Relaxed structures from a DFT study of Si substituting for Al at the metastable form of the coincidence interface of RuAl(110) with O-terminated α-quartz SiO2(0001)

They can include metastable forms and reference structures, such as a clean host or a free molecule. Learned potentials proposed many of the starting structures, and made any amorphous part.

A slab (Al65O72Ru66Si31, net moment 7 μB), relaxed in r2SCAN with the first 38 atoms held:
234
Lattice="0 8.4365 0 -14.9137 0 0 0 0 36.83" pbc="T T F"
Si -7.109 1.477 15.143
Si -12.149 1.539 15.18
Si -4.589 5.694 15.153
Si -9.642 5.775 15.157
Si -14.53 5.957 15.245
Si -2.191 1.655 15.305
O -5.841 2.028 15.995
O -3.254 6.054 16.011
O -13.243 0.809 16.136
O -10.845 1.827 16.102
O -10.687 4.999 16.139
O -5.65 5.104 16.231
O -13.221 6.101 16.18
O -8.434 6.204 16.172
O -8.008 0.705 16.287
O -0.905 1.721 16.315
O -3.345 1.263 16.419
O -0.666 5.483 16.441
Al -2.251 5.518 17.443
Al -5.066 1.272 17.483
Al -14.29 1.354 17.501
Ru -9.938 3.483 17.603
Ru -6.444 3.463 17.618
Al -10.987 1.09 17.748
Al -8.128 5.328 17.744
Al -11.145 5.762 17.732
Ru -9.379 7.643 17.661
Ru -12.75 7.711 17.687
Ru -3.587 7.673 17.713
Al -8.199 1.656 17.82
Ru -0.695 3.489 17.815
Al -14.022 5.457 17.786
Ru -6.732 7.784 17.778
Al -2.129 1.328 17.915
Ru -3.637 3.45 17.902
Al -5.231 5.747 17.865
Ru -0.716 7.587 17.907
Ru -12.616 3.34 17.99
O -3.821 2.891 6.539
O -10.696 7.761 6.499
O -8.731 2.83 6.587
O -1.265 7.032 6.572
O -6.33 7.068 6.593
O -13.501 3.03 6.668
O -4.758 2.113 7.599
O -12.022 5.123 7.56
O -2.284 6.342 7.618
O -9.629 2.01 7.651
O -7.225 6.28 7.683
O -12.546 6.458 7.764
Si -13.149 3.914 7.93
Si -11.301 7.563 7.981
Si -8.737 3.276 8.14
Si -3.821 3.349 8.089
Si -6.302 7.538 8.138
Si -1.307 7.548 8.105
O -1.893 0.547 8.483
O -12.093 0.377 8.633
O -4.468 4.713 8.589
O -6.962 0.452 8.655
O -9.455 4.585 8.674
O -14.401 4.665 8.665
O -12.457 2.996 9.1
O -7.485 2.982 9.123
O -2.607 3.001 9.09
O -10.189 7.08 9.075
O -5.051 7.221 9.112
O -0.147 7.214 9.166
Si -12.057 1.57 9.706
Si -2.03 1.614 9.683
Si -4.547 5.823 9.748
Si -6.997 1.593 9.787
Si -14.495 5.814 9.769
Si -9.589 5.758 9.76
O -10.559 1.694 10.328
O -0.614 1.909 10.382
O -8.134 6.031 10.435
O -5.543 1.826 10.461
O -13.072 6.062 10.488
O -3.117 6.084 10.458
O -3.046 1.03 10.809
O -8.038 1.141 10.942
O -13.062 1.203 10.947
O -5.604 5.308 10.861
O -0.61 5.371 10.947
O -10.581 5.279 10.956
Si -9.539 1.323 11.506
Si -4.47 1.254 11.524
Si -7.06 5.505 11.523
Si -14.528 1.446 11.557
Si -12.03 5.561 11.597
Si -2.06 5.598 11.58
O -4.973 8.287 12.148
O -7.488 4.095 12.197
O -2.527 4.18 12.2
O -9.949 8.375 12.235
O -0.192 0.1 12.255
O -12.524 4.218 12.346
O -9.568 2.526 12.596
O -4.301 2.311 12.748
O -14.515 2.57 12.732
O -6.953 6.622 12.694
O -11.962 6.725 12.718
O -2 6.704 12.778
Si -8.537 3.542 13.297
Si -3.448 3.535 13.341
Si -5.948 7.715 13.303
Si -10.984 7.83 13.34
Si -13.544 3.64 13.443
Si -1.098 7.883 13.409
O -6.798 0.495 13.923
O -11.863 0.619 13.9
O -4.43 4.652 13.942
O -9.295 4.821 13.919
O -14.431 4.823 14.111
O -2.048 0.527 14.164
O -7.826 2.78 14.526
O -5.09 7.087 14.512
O -2.517 3.05 14.593
O -10.2 7.173 14.587
O -0.129 7.316 14.581
O -12.749 2.947 14.667
Ru -6.612 1.347 19.707
Ru -12.63 1.454 19.654
Ru -3.616 5.541 19.72
Ru -9.619 5.59 19.74
Ru -0.727 5.641 19.75
Ru -0.627 1.334 19.805
Ru -9.633 1.36 19.78
Ru -3.714 1.392 19.791
Al -8.132 3.476 19.764
Ru -12.595 5.538 19.766
Ru -6.673 5.599 19.783
Al -11.117 7.683 19.751
Al -5.126 7.685 19.807
Al -2.125 3.45 19.902
Al -14.216 3.522 19.939
Al -10.999 3.501 19.914
Al -5.219 3.5 19.858
Al -14.035 7.693 19.859
Al -8.155 7.698 19.858
Al -2.237 7.738 19.888
Al -8.108 1.347 21.875
Al -14.083 1.366 21.926
Al -11.14 1.379 21.881
Al -5.172 1.374 21.918
Al -2.176 1.357 21.906
Ru -12.609 3.483 21.932
Ru -9.585 3.464 21.937
Ru -6.667 3.483 21.917
Ru -3.666 3.469 21.938
Al -14.119 5.59 21.902
Al -11.094 5.575 21.893
Al -8.158 5.605 21.899
Al -5.128 5.576 21.875
Al -2.183 5.591 21.924
Ru -12.59 7.689 21.895
Ru -9.649 7.703 21.903
Ru -6.629 7.686 21.916
Ru -3.678 7.694 21.932
Ru -0.672 7.694 21.932
Ru -0.698 3.473 21.986
Ru -12.607 1.366 24.012
Ru -9.63 1.376 23.998
Ru -6.644 1.371 24.019
Ru -3.655 1.363 24.035
Ru -0.69 1.37 24.034
Al -11.12 3.477 24.032
Al -5.144 3.468 24.038
Ru -12.609 5.583 23.995
Ru -9.624 5.574 24.022
Ru -6.635 5.573 23.999
Ru -3.668 5.586 24.033
Ru -0.69 5.58 24.033
Al -14.098 7.693 24.034
Al -11.131 7.691 24.018
Al -8.146 7.692 23.999
Al -5.145 7.696 24.03
Al -2.167 7.69 24.044
Al -14.091 3.474 24.066
Al -8.124 3.475 24.06
Al -2.195 3.475 24.088
Al -14.112 1.366 26.115
Al -11.125 1.375 26.089
Al -8.132 1.352 26.071
Al -5.145 1.367 26.128
Al -14.091 5.585 26.089
Al -11.136 5.577 26.085
Al -8.092 5.592 26.097
Al -5.178 5.575 26.113
Ru -12.618 7.699 26.148
Ru -9.661 7.686 26.116
Ru -6.63 7.692 26.1
Al -2.179 1.37 26.172
Ru -12.584 3.473 26.164
Ru -9.574 3.483 26.202
Ru -6.666 3.464 26.195
Ru -3.69 3.474 26.189
Ru -0.683 3.48 26.178
Al -2.193 5.576 26.167
Ru -3.657 7.689 26.151
Ru -0.682 7.685 26.16
Al -8.167 7.721 28.053
Ru -9.656 1.346 28.207
Ru -6.668 1.353 28.231
Al -14.083 3.473 28.206
Al -2.163 3.467 28.204
Ru -9.659 5.624 28.203
Al -14.076 7.7 28.216
Al -5.132 7.664 28.181
Al -2.196 7.698 28.191
Ru -12.591 1.39 28.279
Al -11.006 3.48 28.271
Al -5.235 3.478 28.298
Ru -12.59 5.566 28.261
Ru -6.654 5.633 28.329
Ru -3.715 5.553 28.332
Ru -0.646 5.607 28.341
Al -11.221 7.703 28.273
Ru -0.651 1.343 28.354
Ru -3.713 1.383 28.385
Ru -8.089 3.494 28.415
Si -2.202 5.577 30.01
Al -5.273 0.938 30.238
Al -2.161 1.36 30.182
Al -8.208 1.535 30.227
Ru -6.985 7.567 30.16
Ru -9.542 7.696 30.242
Ru -11.05 1.29 30.28
Al -14.04 1.709 30.294
Ru -12.371 3.489 30.329
Al -14.02 5.269 30.273
Al -8.323 5.265 30.285
Ru -11.046 5.696 30.27

A slab (Al65O72Ru66Si31, net moment 7.1 μB), relaxed in r2SCAN with the first 38 atoms held:
234
Lattice="0 8.4365 0 -14.9137 0 0 0 0 36.83" pbc="T T F"
Si -7.109 1.477 15.143
Si -12.149 1.539 15.18
Si -4.589 5.694 15.153
Si -9.642 5.775 15.157
Si -14.53 5.957 15.245
Si -2.191 1.655 15.305
O -5.841 2.028 15.995
O -3.254 6.054 16.011
O -13.243 0.809 16.136
O -10.845 1.827 16.102
O -10.687 4.999 16.139
O -5.65 5.104 16.231
O -13.221 6.101 16.18
O -8.434 6.204 16.172
O -8.008 0.705 16.287
O -0.905 1.721 16.315
O -3.345 1.263 16.419
O -0.666 5.483 16.441
Al -2.251 5.518 17.443
Al -5.066 1.272 17.483
Al -14.29 1.354 17.501
Ru -9.938 3.483 17.603
Ru -6.444 3.463 17.618
Al -10.987 1.09 17.748
Al -8.128 5.328 17.744
Al -11.145 5.762 17.732
Ru -9.379 7.643 17.661
Ru -12.75 7.711 17.687
Ru -3.587 7.673 17.713
Al -8.199 1.656 17.82
Ru -0.695 3.489 17.815
Al -14.022 5.457 17.786
Ru -6.732 7.784 17.778
Al -2.129 1.328 17.915
Ru -3.637 3.45 17.902
Al -5.231 5.747 17.865
Ru -0.716 7.587 17.907
Ru -12.616 3.34 17.99
O -3.821 2.892 6.538
O -10.695 7.764 6.499
O -8.731 2.83 6.587
O -1.263 7.032 6.572
O -6.33 7.068 6.592
O -13.5 3.031 6.667
O -4.758 2.113 7.598
O -12.022 5.124 7.562
O -2.283 6.343 7.616
O -9.629 2.01 7.65
O -7.225 6.279 7.683
O -12.546 6.459 7.764
Si -13.149 3.914 7.93
Si -11.302 7.564 7.981
Si -8.736 3.277 8.14
Si -3.821 3.35 8.088
Si -6.302 7.538 8.137
Si -1.307 7.548 8.104
O -1.893 0.548 8.482
O -12.093 0.378 8.632
O -4.468 4.713 8.588
O -6.962 0.452 8.654
O -9.454 4.585 8.672
O -14.401 4.665 8.664
O -12.458 2.996 9.1
O -7.485 2.982 9.123
O -2.607 3.001 9.089
O -10.19 7.08 9.074
O -5.051 7.221 9.111
O -0.148 7.215 9.167
Si -12.057 1.571 9.706
Si -2.03 1.614 9.683
Si -4.547 5.823 9.748
Si -6.997 1.594 9.786
Si -14.495 5.815 9.769
Si -9.589 5.758 9.759
O -10.56 1.694 10.328
O -0.614 1.909 10.381
O -8.134 6.031 10.435
O -5.543 1.826 10.461
O -13.072 6.061 10.487
O -3.117 6.084 10.458
O -3.046 1.03 10.809
O -8.038 1.141 10.942
O -13.062 1.203 10.947
O -5.605 5.308 10.86
O -0.61 5.371 10.947
O -10.581 5.278 10.954
Si -9.539 1.324 11.506
Si -4.471 1.254 11.524
Si -7.061 5.506 11.522
Si -14.528 1.446 11.556
Si -12.03 5.561 11.596
Si -2.06 5.598 11.579
O -4.973 8.287 12.148
O -7.489 4.095 12.196
O -2.527 4.18 12.199
O -9.948 8.375 12.235
O -0.193 0.1 12.255
O -12.524 4.219 12.346
O -9.568 2.527 12.596
O -4.301 2.311 12.748
O -14.515 2.57 12.732
O -6.953 6.622 12.693
O -11.962 6.725 12.717
O -2 6.704 12.777
Si -8.537 3.542 13.297
Si -3.448 3.535 13.341
Si -5.948 7.715 13.303
Si -10.984 7.83 13.34
Si -13.544 3.64 13.443
Si -1.098 7.883 13.409
O -6.798 0.495 13.923
O -11.862 0.619 13.9
O -4.43 4.652 13.942
O -9.295 4.821 13.919
O -14.431 4.823 14.111
O -2.048 0.527 14.164
O -7.825 2.78 14.526
O -5.09 7.087 14.511
O -2.517 3.05 14.593
O -10.2 7.173 14.587
O -0.129 7.316 14.581
O -12.749 2.947 14.666
Ru -6.612 1.347 19.707
Ru -12.63 1.454 19.653
Ru -3.617 5.541 19.721
Ru -9.618 5.59 19.741
Ru -0.627 1.334 19.805
Ru -9.632 1.36 19.78
Ru -3.714 1.392 19.791
Al -8.132 3.476 19.764
Ru -12.594 5.538 19.766
Ru -6.673 5.599 19.784
Ru -0.727 5.641 19.751
Al -11.116 7.683 19.751
Al -5.126 7.685 19.808
Al -2.126 3.45 19.902
Al -14.217 3.522 19.938
Al -10.999 3.501 19.914
Al -5.219 3.5 19.859
Al -14.035 7.692 19.858
Al -8.155 7.698 19.859
Al -2.238 7.738 19.888
Al -8.107 1.347 21.876
Al -14.083 1.366 21.924
Al -11.139 1.379 21.877
Al -5.172 1.373 21.916
Al -2.177 1.357 21.905
Ru -12.61 3.482 21.931
Ru -9.584 3.465 21.937
Ru -6.667 3.483 21.918
Ru -3.667 3.469 21.939
Al -14.119 5.59 21.901
Al -11.095 5.575 21.895
Al -8.155 5.605 21.902
Al -5.13 5.576 21.878
Al -2.184 5.591 21.927
Ru -12.59 7.689 21.895
Ru -9.648 7.702 21.903
Ru -6.63 7.686 21.917
Ru -3.678 7.693 21.932
Ru -0.672 7.694 21.931
Ru -0.698 3.474 21.986
Ru -12.604 1.365 24.008
Ru -9.634 1.375 23.994
Ru -6.642 1.371 24.021
Ru -3.658 1.362 24.034
Ru -0.692 1.369 24.032
Al -11.119 3.479 24.028
Al -5.147 3.469 24.04
Ru -12.613 5.582 23.997
Ru -9.623 5.575 24.022
Ru -6.632 5.573 24.008
Ru -3.67 5.586 24.037
Ru -0.689 5.58 24.034
Al -14.098 7.693 24.034
Al -11.13 7.689 24.017
Al -8.145 7.692 24.002
Al -5.147 7.695 24.032
Al -2.168 7.688 24.042
Al -14.092 3.473 24.064
Al -8.122 3.475 24.061
Al -2.197 3.476 24.086
Al -14.102 1.365 26.103
Al -11.128 1.374 26.089
Al -8.142 1.35 26.06
Al -5.142 1.367 26.133
Al -14.098 5.584 26.102
Al -11.138 5.576 26.082
Al -8.091 5.592 26.098
Al -5.17 5.574 26.132
Ru -12.617 7.696 26.145
Ru -9.661 7.684 26.119
Ru -6.629 7.697 26.106
Ru -3.655 7.7 26.148
Al -2.185 1.37 26.17
Ru -12.584 3.475 26.157
Ru -9.577 3.483 26.198
Ru -6.669 3.461 26.205
Ru -3.693 3.461 26.188
Ru -0.686 3.474 26.172
Al -2.194 5.575 26.17
Ru -0.685 7.69 26.156
Al -8.167 7.721 28.061
Ru -9.658 1.343 28.199
Ru -6.662 1.364 28.234
Al -14.08 3.479 28.194
Al -2.163 3.48 28.203
Ru -9.662 5.624 28.201
Al -5.113 7.633 28.174
Al -14.072 7.692 28.212
Al -2.2 7.686 28.198
Ru -0.641 1.343 28.315
Ru -12.6 1.39 28.284
Al -11.01 3.476 28.262
Al -5.229 3.502 28.301
Ru -3.704 5.546 28.311
Ru -12.58 5.567 28.268
Ru -6.667 5.636 28.331
Ru -0.633 5.606 28.315
Al -11.225 7.708 28.278
Ru -8.099 3.498 28.418
Ru -3.726 1.382 28.463
Si -5.32 0.868 30.1
Al -2.18 5.568 30.139
Al -2.058 1.389 30.195
Al -8.225 1.548 30.222
Ru -6.92 7.605 30.16
Ru -9.531 7.696 30.234
Ru -11.045 1.308 30.282
Al -14.046 1.724 30.295
Ru -12.365 3.498 30.326
Al -14.051 5.258 30.265
Al -8.317 5.293 30.281
Ru -11.045 5.702 30.269
